Relaxed structures from a DFT study of the fcc Ir(111) / about 10 Å of melt-quenched TiN / fcc Ir(111) junction

They can include metastable forms and reference structures, such as a clean host or a free molecule. Learned potentials proposed many of the starting structures, and made any amorphous part.

The stack (Ir120N35Ti35), relaxed in r2SCAN under constraints:
190
Lattice="9.4182 0 0 -4.7091 8.1564 0 0 0 44" pbc="T T F"
Ir 3.139 0 6.5
Ir 7.849 0 6.5
Ir 0.785 1.359 6.5
Ir 5.494 1.359 6.5
Ir -1.57 2.719 6.5
Ir 3.139 2.719 6.5
Ir 0.785 4.078 6.5
Ir 5.494 4.078 6.5
Ir -1.57 5.438 6.5
Ir 3.139 5.438 6.5
Ir -3.924 6.797 6.5
Ir 0.785 6.797 6.5
Ir 1.57 0 8.72
Ir 6.279 0 8.72
Ir -0.785 1.359 8.72
Ir 3.924 1.359 8.72
Ir 1.57 2.719 8.72
Ir 6.279 2.719 8.72
Ir -0.785 4.078 8.72
Ir 3.924 4.078 8.72
Ir -3.139 5.438 8.72
Ir 1.57 5.438 8.72
Ir -0.785 6.797 8.72
Ir 3.924 6.797 8.72
Ir 2.361 1.363 10.913
Ir 7.058 1.369 10.93
Ir 0.002 2.725 10.914
Ir 4.707 2.718 10.92
Ir 2.361 4.085 10.921
Ir 7.061 4.079 10.91
Ir -0.013 5.43 10.917
Ir 4.71 5.427 10.911
Ir -2.35 6.795 10.925
Ir 2.352 6.801 10.91
Ir 4.708 8.14 10.918
Ir 0.004 8.155 10.907
Ir 3.151 0.013 13.105
Ir 7.863 0.001 13.12
Ir 0.789 1.352 13.086
Ir -1.537 2.744 13.135
Ir 0.797 4.08 13.148
Ir 5.496 4.06 13.12
Ir 3.154 5.463 13.137
Ir 0.789 6.768 13.101
Ir 5.486 6.772 13.145
Ir 5.494 1.361 13.163
Ir 3.156 2.699 13.189
Ir -1.563 5.447 13.194
Ir 1.563 2.709 15.347
Ir -3.144 8.134 15.27
Ir 1.601 8.129 15.277
Ir -0.791 1.383 15.353
Ir 6.329 2.718 15.37
Ir 3.894 4.093 15.365
Ir 1.588 5.427 15.421
Ir 6.247 5.453 15.374
Ir -0.796 6.821 15.398
Ir -0.78 4.102 15.498
Ir 3.936 1.387 15.582
Ir 3.917 6.823 15.621
N -0.722 8.093 17.041
Ti 0.777 1.141 17.427
Ti 7.257 0.615 17.486
Ti 5.066 3.365 17.52
Ti 2.015 3.755 17.609
Ti -2.299 6.704 17.613
Ti 0.515 6.195 17.663
Ti -1.639 3.509 17.866
Ti 4.393 5.983 17.969
N 6.167 4.909 18.183
N -3.756 7.602 18.378
N 6.027 1.943 18.469
N 3.6 4.217 18.648
N 0.419 4.471 18.634
Ti 4.681 0.45 18.748
N -0.765 1.525 18.686
N 1.815 2.187 18.736
N 1.768 7.351 18.675
N -0.947 6.813 19.174
Ti 0.084 0.031 19.936
Ti 0.306 2.855 19.866
Ti 7.168 1.672 20.129
Ti 3.163 2.943 20.142
N -1.709 3.647 20.063
Ti 5.759 4.815 20.309
Ti -0.526 5.326 20.254
N 4.325 6.334 20.326
N 3.77 1.152 20.359
Ti 2.413 6.858 20.49
Ti -1.744 7.636 20.956
N 4.793 3.484 21.308
N 1.276 0.136 21.41
N 6.265 0.44 21.386
N 1.691 3.051 21.37
N 1.022 5.723 21.37
N -0.797 1.845 21.61
N -2.222 5.647 21.559
Ti 4.742 1.541 22.082
Ti -1.831 3.576 22.153
Ti 0.808 1.697 22.536
Ti 5.05 6.865 22.491
N 3.171 7.082 22.75
Ti 1.014 7.186 22.728
N -0.889 7.883 22.713
Ti 1.395 4.371 22.92
N 6.367 2.551 23.232
Ti 7.574 0.886 23.265
Ti 4.82 3.952 23.332
Ti -1.5 6.03 23.459
N -0.924 4.166 23.725
N 3.083 4.613 23.759
N 3.987 2.059 23.891
N 5.954 5.531 23.875
N 0.649 0.181 24.016
Ti 2.763 0.659 24.184
N 0.738 5.804 24.237
N 1.254 2.795 24.313
N 1.597 8.096 24.466
Ti 2.764 6.346 24.647
Ti 6.939 3.895 25.078
Ti 5.67 1.646 25.258
Ti -3.626 6.861 25.337
N -1.678 7.198 25.288
N 7.695 1.955 25.366
Ti 3.071 3.247 25.354
Ti 0.254 4.32 25.449
Ti 0.148 1.545 25.455
N 5.06 3.569 25.512
Ti 0.233 7.175 25.605
N 3.996 6.537 26.069
Ir 2.749 1.72 27.425
Ir -1.87 4.512 27.408
Ir 7.511 1.752 27.479
Ir 5.128 3.165 27.523
Ir 2.701 4.493 27.548
Ir -1.904 7.201 27.501
Ir 5.126 0.432 27.636
Ir 2.765 7.174 27.552
Ir 0.465 0.414 27.67
Ir 0.438 3.103 27.654
Ir 0.408 5.791 27.667
Ir 5.109 5.832 27.654
Ir 3.572 0.4 29.804
Ir 8.269 0.402 29.782
Ir 5.942 1.777 29.812
Ir -1.147 3.118 29.794
Ir 3.574 3.106 29.765
Ir 5.937 4.467 29.768
Ir -1.139 5.846 29.814
Ir -3.475 7.166 29.845
Ir 1.235 7.201 29.828
Ir 1.246 1.739 29.854
Ir 1.235 4.456 29.885
Ir 3.557 5.83 29.861
Ir 2.003 0.38 32.045
Ir 6.71 0.4 32.039
Ir -0.36 1.753 32.029
Ir 4.355 1.754 32.027
Ir 6.714 3.106 32.046
Ir -0.363 4.472 32.029
Ir 4.355 4.467 32.02
Ir -2.707 5.817 32.042
Ir -0.358 7.192 32.049
Ir 4.358 7.196 32.043
Ir 2.004 3.099 32.051
Ir 2.002 5.837 32.054
Ir 0.431 0.392 34.237
Ir 5.141 0.392 34.237
Ir 2.786 1.751 34.237
Ir 7.495 1.751 34.237
Ir 0.431 3.111 34.237
Ir 5.141 3.111 34.237
Ir -1.923 4.47 34.237
Ir 2.786 4.47 34.237
Ir 0.431 5.829 34.237
Ir 5.141 5.829 34.237
Ir -1.923 7.189 34.237
Ir 2.786 7.189 34.237
Ir 3.571 0.392 36.457
Ir 8.28 0.392 36.457
Ir 1.216 1.751 36.457
Ir 5.925 1.751 36.457
Ir -1.138 3.111 36.457
Ir 3.571 3.111 36.457
Ir 1.216 4.47 36.457
Ir 5.925 4.47 36.457
Ir -1.138 5.829 36.457
Ir 3.571 5.829 36.457
Ir -3.493 7.189 36.457
Ir 1.216 7.189 36.457

The stack (Ir120N35Ti35), relaxed in r2SCAN under constraints:
190
Lattice="9.4182 0 0 -4.7091 8.1564 0 0 0 44" pbc="T T F"
Ir 3.139 0 6.5
Ir 7.849 0 6.5
Ir 0.785 1.359 6.5
Ir 5.494 1.359 6.5
Ir -1.57 2.719 6.5
Ir 3.139 2.719 6.5
Ir 0.785 4.078 6.5
Ir 5.494 4.078 6.5
Ir -1.57 5.438 6.5
Ir 3.139 5.438 6.5
Ir -3.924 6.797 6.5
Ir 0.785 6.797 6.5
Ir 1.57 0 8.72
Ir 6.279 0 8.72
Ir -0.785 1.359 8.72
Ir 3.924 1.359 8.72
Ir 1.57 2.719 8.72
Ir 6.279 2.719 8.72
Ir -0.785 4.078 8.72
Ir 3.924 4.078 8.72
Ir -3.139 5.438 8.72
Ir 1.57 5.438 8.72
Ir -0.785 6.797 8.72
Ir 3.924 6.797 8.72
Ir -0.001 0.005 10.923
Ir 4.718 0.007 10.916
Ir 2.355 1.371 10.9
Ir 7.068 1.366 10.934
Ir -0.014 2.714 10.915
Ir 4.727 2.719 10.924
Ir 2.355 4.067 10.898
Ir 7.063 4.063 10.932
Ir -0.008 5.431 10.918
Ir 4.723 5.435 10.911
Ir -2.36 6.783 10.91
Ir 2.355 6.801 10.91
Ir 3.133 0.017 13.062
Ir 0.776 1.377 13.127
Ir 3.168 2.716 13.123
Ir 0.791 4.063 13.098
Ir 3.167 5.425 13.054
Ir -3.921 6.8 13.128
Ir 0.789 6.81 13.115
Ir 7.844 0.025 13.158
Ir 5.508 1.371 13.2
Ir 5.505 4.079 13.205
Ir -1.57 5.402 13.164
Ir -1.556 2.723 13.264
Ir 1.698 5.362 15.206
Ir -0.909 6.847 15.239
Ir 1.575 0.046 15.333
Ir 1.585 2.704 15.31
Ir 3.885 6.801 15.261
Ir 6.298 0.018 15.407
Ir 3.875 1.311 15.408
Ir -3.148 5.467 15.419
Ir 6.263 2.756 15.507
Ir 3.926 4.077 15.522
Ir -0.689 4.102 15.56
Ir -0.738 1.315 15.737
Ti 0.441 6.339 17.093
N 0.395 4.303 17.395
N -3.032 5.961 17.43
N 1.325 8.058 17.44
Ti 4.867 7.327 17.479
Ti 4.166 2.265 17.568
N 6.082 2.95 17.682
Ti 0.752 2.313 17.792
Ti 2.474 4.761 17.788
Ti -1.888 7.828 17.771
Ti 7.227 1.38 17.86
Ti -1.425 4.456 18.085
Ti 5.386 4.719 18.421
N 3.936 5.965 18.45
N 1.203 0.461 18.72
N -0.79 6.393 18.667
N 2.619 3.131 18.794
N -0.854 2.596 19.026
N 3.852 0.849 19.161
Ti 0.794 7.666 19.339
N 1.585 5.638 19.542
N 7.351 0.18 19.703
N -2.582 4.819 19.84
Ti -0.267 0.926 20.185
Ti 4.135 2.448 20.316
Ti 3.279 6.389 20.267
Ti 1.788 3.962 20.564
Ti -0.834 5.914 20.603
Ti 2.315 0.319 20.685
Ti -1.764 3.16 20.686
N 3.907 4.52 20.923
N 5.923 2.395 21.007
N 5.039 7.377 21.008
N 1.34 1.933 21.272
Ti 5.807 5.577 21.265
N -0.241 4.359 21.437
N 0.449 7.258 21.38
Ti 6.562 0.533 21.617
N 3.729 1.373 21.864
N -2.032 6.774 21.911
N 8.301 1.593 21.982
N 2.734 6.797 22.427
Ti 0.097 3.001 22.74
N 1.963 4.028 22.738
Ti 5.166 2.673 22.85
Ti 4.13 7.96 22.847
Ti 1.006 5.778 22.871
Ti 2.371 2.092 23.039
N 5.816 4.568 23.047
Ti 3.711 5.02 23.069
Ti -0.552 8.009 23.075
N 5.795 1.059 23.408
Ti -2.866 6.333 23.766
N 2.649 0.061 24.321
N -0.09 4.314 24.307
N 4.675 6.521 24.343
N 3.773 3.22 24.359
N 0.808 6.971 24.464
N 1.074 2.016 24.596
N 8.194 0.564 24.827
Ti 1.846 3.937 25.102
Ti 6.307 0.969 25.27
Ti 2.857 6.764 25.271
Ti 0.726 0.083 25.424
N 6.745 2.851 25.392
Ti 5.507 4.301 25.36
Ti -0.695 2.561 25.452
N -2.436 5.677 25.488
Ti -0.438 5.799 25.492
Ti 3.225 1.552 25.603
Ir 2.147 5.45 27.333
Ir 6.854 2.741 27.508
Ir -2.531 5.502 27.517
Ir 2.145 0.044 27.647
Ir 4.572 1.344 27.583
Ir 2.169 2.796 27.604
Ir -0.139 4.088 27.575
Ir 4.479 4.11 27.649
Ir 4.494 6.852 27.617
Ir -0.169 1.401 27.687
Ir -0.168 6.838 27.747
Ir 2.144 8.122 27.659
Ir 7.656 1.378 29.837
Ir 5.299 2.744 29.827
Ir -1.752 4.097 29.778
Ir 5.31 5.451 29.816
Ir 0.601 0.007 29.881
Ir 5.327 0.027 29.918
Ir 2.96 1.381 29.875
Ir 0.609 2.734 29.876
Ir 2.937 4.098 29.879
Ir 0.61 5.461 29.879
Ir -1.762 6.808 29.859
Ir 2.958 6.796 29.872
Ir 3.742 0.012 32.084
Ir 8.451 0.021 32.076
Ir 1.386 1.375 32.082
Ir 6.102 1.388 32.085
Ir -0.976 2.743 32.075
Ir 3.747 2.738 32.078
Ir 1.375 4.096 32.088
Ir 6.104 4.095 32.067
Ir -0.97 5.445 32.079
Ir 3.747 5.449 32.08
Ir -3.322 6.803 32.078
Ir 1.396 6.81 32.092
Ir 2.172 0.017 34.277
Ir 6.882 0.017 34.277
Ir -0.182 1.377 34.277
Ir 4.527 1.377 34.277
Ir 2.172 2.736 34.277
Ir 6.882 2.736 34.277
Ir -0.182 4.095 34.277
Ir 4.527 4.095 34.277
Ir -2.537 5.455 34.277
Ir 2.172 5.455 34.277
Ir -0.182 6.814 34.277
Ir 4.527 6.814 34.277
Ir 0.603 0.017 36.497
Ir 5.312 0.017 36.497
Ir 2.957 1.377 36.497
Ir 7.666 1.377 36.497
Ir 0.603 2.736 36.497
Ir 5.312 2.736 36.497
Ir -1.752 4.095 36.497
Ir 2.957 4.095 36.497
Ir 0.603 5.455 36.497
Ir 5.312 5.455 36.497
Ir -1.752 6.814 36.497
Ir 2.957 6.814 36.497

The stack (Ir120N35Ti35), relaxed in r2SCAN under constraints:
190
Lattice="9.4182 0 0 -4.7091 8.1564 0 0 0 44" pbc="T T F"
Ir 3.139 0 6.5
Ir 7.849 0 6.5
Ir 0.785 1.359 6.5
Ir 5.494 1.359 6.5
Ir -1.57 2.719 6.5
Ir 3.139 2.719 6.5
Ir 0.785 4.078 6.5
Ir 5.494 4.078 6.5
Ir -1.57 5.438 6.5
Ir 3.139 5.438 6.5
Ir -3.924 6.797 6.5
Ir 0.785 6.797 6.5
Ir 1.57 0 8.72
Ir 6.279 0 8.72
Ir -0.785 1.359 8.72
Ir 3.924 1.359 8.72
Ir 1.57 2.719 8.72
Ir 6.279 2.719 8.72
Ir -0.785 4.078 8.72
Ir 3.924 4.078 8.72
Ir -3.139 5.438 8.72
Ir 1.57 5.438 8.72
Ir -0.785 6.797 8.72
Ir 3.924 6.797 8.72
Ir 2.352 1.357 10.911
Ir 7.073 1.358 10.91
Ir 0.001 2.728 10.918
Ir 4.71 2.73 10.908
Ir 2.358 4.073 10.922
Ir 7.06 4.083 10.911
Ir -0.005 5.434 10.922
Ir 4.722 5.441 10.929
Ir -2.355 6.791 10.922
Ir 2.359 6.791 10.914
Ir -4.694 8.151 10.918
Ir -0.007 8.152 10.901
Ir 3.126 0.003 13.125
Ir 0.798 1.36 13.13
Ir 5.491 1.355 13.08
Ir -1.566 2.718 13.119
Ir 3.13 2.705 13.14
Ir 3.148 5.426 13.148
Ir 0.78 6.793 13.105
Ir 3.171 8.136 13.103
Ir 0.807 4.082 13.155
Ir 5.487 4.093 13.158
Ir -1.57 5.398 13.156
Ir -3.904 6.807 13.201
Ir 6.273 0.052 15.267
Ir -0.748 1.39 15.301
Ir 6.264 2.716 15.267
Ir -0.843 6.807 15.298
Ir 3.956 1.336 15.375
Ir 3.91 4.057 15.39
Ir 1.574 5.505 15.386
Ir 3.963 6.729 15.416
Ir 1.574 2.733 15.504
Ir -0.758 4.066 15.456
Ir 1.582 0.07 15.561
Ir -3.106 5.468 15.588
Ti 7.832 0.02 17.307
Ti 0.298 7.462 17.332
Ti 6.979 3.548 17.465
Ti 0.956 4.586 17.615
Ti 3.419 2.197 17.676
Ti 0.264 1.872 17.801
Ti 4.397 4.844 17.845
N -2.987 5.485 17.75
Ti -3.104 7.466 17.933
N 7.713 1.927 18.326
N 5.196 3.131 18.415
N 2.64 4.014 18.358
N -0.052 5.969 18.643
N 4.349 0.49 18.724
N 1.919 7.632 18.696
N 4.634 8.082 18.652
N 1.919 1.428 18.928
N 0.19 3.452 19.035
Ti 6.039 1.517 19.143
Ti -1.749 5.504 19.408
Ti 3.407 7.049 19.858
Ti 1.967 3.211 19.977
N 4.158 5.264 19.968
Ti 0.616 7.12 20.042
N -2.525 7.076 20.105
Ti 3.285 0.676 20.272
Ti -1.22 2.861 20.271
Ti 0.696 0.373 20.497
Ti 5.168 3.756 20.621
N 3.751 2.4 20.759
N 6.502 1.965 20.973
N -1.518 4.602 21.145
N 2.057 7.076 21.367
N -0.056 1.964 21.539
N 4.426 7.311 21.675
N -0.414 7.897 21.742
N 1.805 4.193 21.77
Ti 3.353 5.457 21.815
Ti 7.812 0.727 22.234
Ti -1.703 6.485 22.175
Ti 4.756 1.868 22.519
Ti 0.137 3.908 22.5
N 4.575 3.968 22.523
Ti 1.055 7.075 22.969
N -0.328 5.672 23.318
N -2.765 7.403 23.532
N 6.156 0.746 23.59
Ti 4.714 6.993 23.618
Ti 2.902 3.825 23.68
Ti 1.461 1.262 23.827
N 3.337 1.855 23.805
N 2.798 5.961 23.814
N 8.828 0.616 24.055
N 0.824 3.32 24.283
N -2.107 3.782 24.773
Ti 7.249 1.848 25
Ti -0.565 4.828 25.105
N 5.076 6.265 25.466
N 3.59 3.96 25.555
N 1.639 0.954 25.673
Ti -2.51 7.148 25.663
Ti 3.135 5.816 25.795
N -0.621 6.668 25.83
Ti 3.497 2.112 25.913
Ti 5.657 4.186 25.862
Ti 5.327 0.031 26.003
N 5.569 2.094 25.953
Ti 9.156 0.038 26.104
N 2.471 7.897 26.093
Ti 0.721 2.676 26.208
Ir 6.49 2.467 27.869
Ir -0.526 6.554 27.981
Ir -0.522 3.835 28.104
Ir -2.838 5.202 28.101
Ir 1.835 5.183 28.132
Ir 1.921 7.9 28.134
Ir 4.171 1.081 28.229
Ir -0.481 1.211 28.22
Ir 4.19 3.857 28.197
Ir -2.93 7.88 28.197
Ir 1.924 2.488 28.276
Ir 4.207 6.537 28.28
Ir 1.055 6.569 30.335
Ir 1.056 1.131 30.44
Ir 5.79 1.114 30.382
Ir -1.339 2.524 30.373
Ir 1.044 3.848 30.421
Ir 5.769 3.843 30.361
Ir -1.278 5.211 30.397
Ir 3.382 5.199 30.424
Ir -3.624 6.551 30.404
Ir -1.298 7.907 30.387
Ir 3.431 7.935 30.439
Ir 3.457 2.484 30.472
Ir 2.635 1.121 32.621
Ir 7.341 1.125 32.618
Ir 0.261 2.489 32.623
Ir 5 2.484 32.628
Ir -2.092 3.852 32.612
Ir 2.624 3.85 32.632
Ir 0.272 5.206 32.622
Ir 4.986 5.204 32.61
Ir -2.081 6.562 32.626
Ir 2.622 6.563 32.617
Ir -4.432 7.922 32.637
Ir 0.275 7.917 32.605
Ir -0.511 1.125 34.82
Ir 4.198 1.125 34.82
Ir 1.843 2.484 34.82
Ir 6.552 2.484 34.82
Ir -0.511 3.844 34.82
Ir 4.198 3.844 34.82
Ir -2.866 5.203 34.82
Ir 1.843 5.203 34.82
Ir -0.511 6.562 34.82
Ir 4.198 6.562 34.82
Ir -2.866 7.922 34.82
Ir 1.843 7.922 34.82
Ir 1.058 1.125 37.04
Ir 5.767 1.125 37.04
Ir -1.296 2.484 37.04
Ir 3.413 2.484 37.04
Ir 1.058 3.844 37.04
Ir 5.767 3.844 37.04
Ir -1.296 5.203 37.04
Ir 3.413 5.203 37.04
Ir -3.651 6.562 37.04
Ir 1.058 6.562 37.04
Ir -1.296 7.922 37.04
Ir 3.413 7.922 37.04

One of the parted halves (Ir72N35Ti35), relaxed in r2SCAN with the first 24 atoms held:
142
Lattice="9.4182 0 0 -4.7091 8.1564 0 0 0 44" pbc="T T F"
Ir 3.139 0 6.5
Ir 7.849 0 6.5
Ir 0.785 1.359 6.5
Ir 5.494 1.359 6.5
Ir -1.57 2.719 6.5
Ir 3.139 2.719 6.5
Ir 0.785 4.078 6.5
Ir 5.494 4.078 6.5
Ir -1.57 5.438 6.5
Ir 3.139 5.438 6.5
Ir -3.924 6.797 6.5
Ir 0.785 6.797 6.5
Ir 1.57 0 8.72
Ir 6.279 0 8.72
Ir -0.785 1.359 8.72
Ir 3.924 1.359 8.72
Ir 1.57 2.719 8.72
Ir 6.279 2.719 8.72
Ir -0.785 4.078 8.72
Ir 3.924 4.078 8.72
Ir -3.139 5.438 8.72
Ir 1.57 5.438 8.72
Ir -0.785 6.797 8.72
Ir 3.924 6.797 8.72
Ir -0.001 0.004 10.923
Ir 4.717 0.007 10.916
Ir 2.354 1.37 10.9
Ir 7.067 1.365 10.935
Ir -0.014 2.714 10.915
Ir 4.726 2.718 10.924
Ir 2.355 4.067 10.898
Ir 7.062 4.063 10.932
Ir -0.008 5.431 10.919
Ir 4.722 5.434 10.911
Ir -2.361 6.782 10.911
Ir 2.355 6.801 10.91
Ir 3.131 0.016 13.063
Ir 0.774 1.376 13.127
Ir 3.166 2.715 13.124
Ir 0.789 4.063 13.098
Ir 3.165 5.424 13.055
Ir -3.923 6.799 13.128
Ir 0.788 6.81 13.116
Ir 7.842 0.024 13.158
Ir 5.506 1.371 13.2
Ir 5.504 4.078 13.206
Ir -1.572 5.402 13.165
Ir -1.557 2.722 13.263
Ir 1.695 5.361 15.207
Ir -0.911 6.846 15.24
Ir 1.572 0.045 15.334
Ir 1.581 2.704 15.31
Ir 3.882 6.8 15.262
Ir 6.294 0.017 15.409
Ir 3.871 1.312 15.411
Ir -3.152 5.467 15.419
Ir 6.261 2.755 15.507
Ir 3.923 4.074 15.527
Ir -0.693 4.101 15.559
Ir -0.741 1.313 15.737
Ti 0.437 6.335 17.098
N 0.391 4.298 17.393
N -3.035 5.961 17.428
N 1.313 8.064 17.441
Ti 4.861 7.325 17.482
Ti 4.169 2.254 17.575
N 6.088 2.948 17.675
Ti 0.753 2.308 17.797
Ti 2.468 4.751 17.788
Ti -1.893 7.823 17.77
Ti 7.228 1.374 17.863
Ti -1.429 4.442 18.087
Ti 5.383 4.714 18.412
N 3.932 5.958 18.447
N 1.199 0.456 18.723
N -0.795 6.39 18.668
N 2.602 3.121 18.792
N -0.856 2.592 19.033
N 3.843 0.843 19.17
Ti 0.793 7.666 19.341
N 1.576 5.636 19.539
N 7.355 0.172 19.703
N -2.587 4.808 19.835
Ti -0.265 0.927 20.188
Ti 4.121 2.444 20.326
Ti 3.28 6.382 20.266
Ti 1.768 3.959 20.569
Ti -0.821 5.902 20.598
Ti 2.315 0.309 20.686
Ti -1.778 3.145 20.696
N 3.892 4.51 20.917
N 5.911 2.364 21
N 5.044 7.375 21.011
N 1.348 1.934 21.269
Ti 5.823 5.582 21.257
N -0.252 4.343 21.434
N 0.454 7.243 21.384
Ti 6.569 0.506 21.629
N 3.72 1.362 21.875
N -2.026 6.76 21.911
N 8.306 1.589 21.991
N 2.744 6.792 22.416
N 1.945 4.027 22.732
Ti 0.08 3.022 22.776
Ti 5.168 2.63 22.86
Ti 1.02 5.794 22.897
Ti 4.142 7.952 22.857
N 5.829 4.529 23.002
Ti 3.708 4.987 23.026
Ti 2.362 2.091 23.052
Ti -0.572 8.002 23.069
N 5.796 1.023 23.412
Ti -2.813 6.226 23.788
N 2.662 0.014 24.321
N 3.761 3.198 24.33
N -0.097 4.311 24.341
N 4.716 6.479 24.292
N 0.847 6.957 24.495
N 1.045 1.971 24.56
N 8.202 0.502 24.809
Ti 1.794 3.91 25.136
Ti 6.3 0.862 25.312
Ti 2.954 6.719 25.312
N 6.694 2.801 25.38
Ti 5.384 4.252 25.373
Ti 0.764 0.016 25.47
Ti -0.708 2.494 25.492
N -2.47 5.675 25.535
Ti 3.232 1.504 25.647
Ti -0.397 5.863 25.586
Ir 2.097 5.361 27.278
Ir 6.827 2.673 27.375
Ir -2.557 5.423 27.41
Ir 4.461 6.755 27.449
Ir 4.554 1.265 27.506
Ir 2.129 2.703 27.48
Ir -0.187 3.999 27.499
Ir 4.419 4.051 27.528
Ir 2.141 8.027 27.534
Ir -2.609 8.124 27.562
Ir -0.205 1.301 27.659
Ir -0.189 6.764 27.755

One of the parted halves (Ir48), relaxed in r2SCAN with the first 24 atoms held:
48
Lattice="9.4182 0 0 -4.7091 8.1564 0 0 0 44" pbc="T T F"
Ir 2.172 0.017 34.277
Ir 6.882 0.017 34.277
Ir -0.182 1.377 34.277
Ir 4.527 1.377 34.277
Ir 2.172 2.736 34.277
Ir 6.882 2.736 34.277
Ir -0.182 4.095 34.277
Ir 4.527 4.095 34.277
Ir -2.537 5.455 34.277
Ir 2.172 5.455 34.277
Ir -0.182 6.814 34.277
Ir 4.527 6.814 34.277
Ir 0.603 0.017 36.497
Ir 5.312 0.017 36.497
Ir 2.957 1.377 36.497
Ir 7.666 1.377 36.497
Ir 0.603 2.736 36.497
Ir 5.312 2.736 36.497
Ir -1.752 4.095 36.497
Ir 2.957 4.095 36.497
Ir 0.603 5.455 36.497
Ir 5.312 5.455 36.497
Ir -1.752 6.814 36.497
Ir 2.957 6.814 36.497
Ir 0.604 0.017 29.914
Ir 5.313 0.017 29.914
Ir 2.958 1.376 29.914
Ir 7.668 1.376 29.915
Ir 0.604 2.736 29.914
Ir 5.313 2.736 29.914
Ir -1.751 4.095 29.915
Ir 2.959 4.095 29.914
Ir 0.604 5.455 29.914
Ir 5.313 5.455 29.915
Ir -1.75 6.814 29.914
Ir 2.958 6.814 29.914
Ir 3.74 0.017 32.094
Ir 8.449 0.017 32.094
Ir 1.385 1.376 32.094
Ir 6.094 1.376 32.094
Ir -0.969 2.736 32.094
Ir 3.74 2.736 32.094
Ir 1.385 4.095 32.094
Ir 6.094 4.095 32.094
Ir -0.969 5.455 32.094
Ir 3.74 5.455 32.094
Ir -3.324 6.814 32.094
Ir 1.385 6.814 32.093

One of the parted halves (Ir48), relaxed in r2SCAN with the first 24 atoms held:
48
Lattice="9.4182 0 0 -4.7091 8.1564 0 0 0 44" pbc="T T F"
Ir 3.139 0 6.5
Ir 7.849 0 6.5
Ir 0.785 1.359 6.5
Ir 5.494 1.359 6.5
Ir -1.57 2.719 6.5
Ir 3.139 2.719 6.5
Ir 0.785 4.078 6.5
Ir 5.494 4.078 6.5
Ir -1.57 5.438 6.5
Ir 3.139 5.438 6.5
Ir -3.924 6.797 6.5
Ir 0.785 6.797 6.5
Ir 1.57 0 8.72
Ir 6.279 0 8.72
Ir -0.785 1.359 8.72
Ir 3.924 1.359 8.72
Ir 1.57 2.719 8.72
Ir 6.279 2.719 8.72
Ir -0.785 4.078 8.72
Ir 3.924 4.078 8.72
Ir -3.139 5.438 8.72
Ir 1.57 5.438 8.72
Ir -0.785 6.797 8.72
Ir 3.924 6.797 8.72
Ir 0.002 -0.001 10.904
Ir 4.712 0 10.904
Ir 2.357 1.359 10.903
Ir 7.067 1.359 10.904
Ir 0.003 2.719 10.903
Ir 4.712 2.718 10.903
Ir -2.352 4.078 10.903
Ir 2.357 4.078 10.904
Ir 0.003 5.438 10.903
Ir 4.712 5.437 10.903
Ir -2.352 6.797 10.904
Ir 2.357 6.797 10.903
Ir 3.139 0 13.084
Ir 0.783 1.359 13.083
Ir 5.494 1.359 13.083
Ir -1.569 2.719 13.083
Ir 3.139 2.718 13.083
Ir 0.785 4.078 13.083
Ir 5.494 4.077 13.083
Ir -1.571 5.437 13.083
Ir 3.138 5.437 13.083
Ir -3.924 6.796 13.084
Ir 0.784 6.797 13.084
Ir 3.139 8.155 13.084
